Relaxed structures: I41md TaAs(001) on Pm-3m MgAg(110)

4 cells of TaAs(001) on 3 of MgAg(110), with [1-10] along [1-10]; the film is strained by +1.4% and −4.4% in the plane and +1.7% along its normal. The learned potential PET-MAD placed the film on the substrate, for up to three pairs of terminations. DFT then relaxed up to 6 Å on each side of the interface, with the rest of the substrate held and the rest of the film rigid, and the same atoms of each slab alone.

The interface (15 Ag, 16 As, 15 Mg and 16 Ta atoms), relaxed in r2SCAN+rVV10:
62
Lattice="0 4.6468 0 -9.8574 0 0 0 0 35.84" pbc="T T F"
Mg -9.856 0.001 7.134
Mg -6.571 0.001 7.134
Mg -3.285 0.001 7.134
Ag -8.213 2.325 7.35
Ag -4.927 2.325 7.35
Ag -1.642 2.325 7.35
Ag -8.215 4.645 9.491
Ag -4.929 4.645 9.491
Ag -1.643 4.645 9.491
Mg -6.571 2.321 9.566
Mg -3.285 2.321 9.566
Mg 0.001 2.321 9.566
Mg -6.572 0 11.83
Mg -3.286 0 11.83
Mg 0 0 11.83
Ag -8.214 2.323 11.83
Ag -4.929 2.323 11.83
Ag -1.643 2.323 11.83
Ag -8.203 0.006 14.039
Mg -6.461 2.328 14.11
Mg -0.104 2.327 14.1
Ag -4.816 0.006 14.176
Ag -1.756 0.002 14.158
Mg -3.282 2.329 14.528
Ag -8.216 2.329 16.137
Mg -9.769 0.004 16.3
Mg -6.669 0.007 16.337
Mg -3.269 0.013 16.867
Ag -5.243 2.34 16.884
Ag -1.301 2.324 16.881
Ta -8.174 2.348 18.833
Ta -5.657 0.018 18.997
Ta -0.842 0.022 18.99
Ta -3.255 2.344 19.009
As -8.179 0.024 19.819
As -3.248 0.021 19.915
As -5.746 2.344 19.902
As -0.755 2.343 19.897
Ta -9.402 1.166 21.85
Ta -4.481 1.192 21.873
Ta -6.953 3.528 21.851
Ta -2.015 3.498 21.872
As -6.952 1.197 22.864
As -2.01 1.178 22.87
As -9.403 3.496 22.864
As -4.486 3.512 22.87
Ta -8.177 0.022 24.822
Ta -3.248 0.022 24.822
Ta -5.713 2.346 24.822
Ta -0.784 2.346 24.822
As -5.712 0.022 25.838
As -0.784 0.022 25.838
As -8.177 2.346 25.838
As -3.248 2.346 25.838
Ta -6.945 1.182 27.842
Ta -2.017 1.182 27.842
Ta -9.41 3.505 27.842
Ta -4.481 3.505 27.842
As -9.41 1.182 28.837
As -4.482 1.182 28.837
As -6.946 3.505 28.837
As -2.017 3.505 28.837

The strained slab of I41md TaAs(001) alone (16 As and 16 Ta atoms), relaxed in r2SCAN+rVV10:
32
Lattice="0 4.6468 0 -9.8574 0 0 0 0 23.04" pbc="T T F"
Ta -5.917 0.036 6.516
Ta -0.988 0.036 6.515
Ta -7.957 2.332 6.515
Ta -3.029 2.332 6.515
As -8.304 0.004 7.391
As -3.375 0.004 7.391
As -5.569 2.365 7.391
As -0.641 2.365 7.391
Ta -9.4 1.185 9.382
Ta -4.471 1.185 9.382
Ta -6.935 3.509 9.352
Ta -2.007 3.509 9.352
As -6.936 1.186 10.371
As -2.007 1.186 10.371
As -9.4 3.509 10.387
As -4.471 3.509 10.387
Ta -8.168 0.024 12.33
Ta -3.24 0.024 12.33
Ta -5.704 2.348 12.33
Ta -0.775 2.348 12.33
As -5.704 0.024 13.346
As -0.775 0.024 13.346
As -8.168 2.348 13.346
As -3.239 2.348 13.346
Ta -6.936 1.184 15.351
Ta -2.008 1.184 15.351
Ta -9.401 3.507 15.351
Ta -4.472 3.507 15.351
As -9.402 1.184 16.345
As -4.473 1.184 16.345
As -6.937 3.507 16.345
As -2.008 3.507 16.345
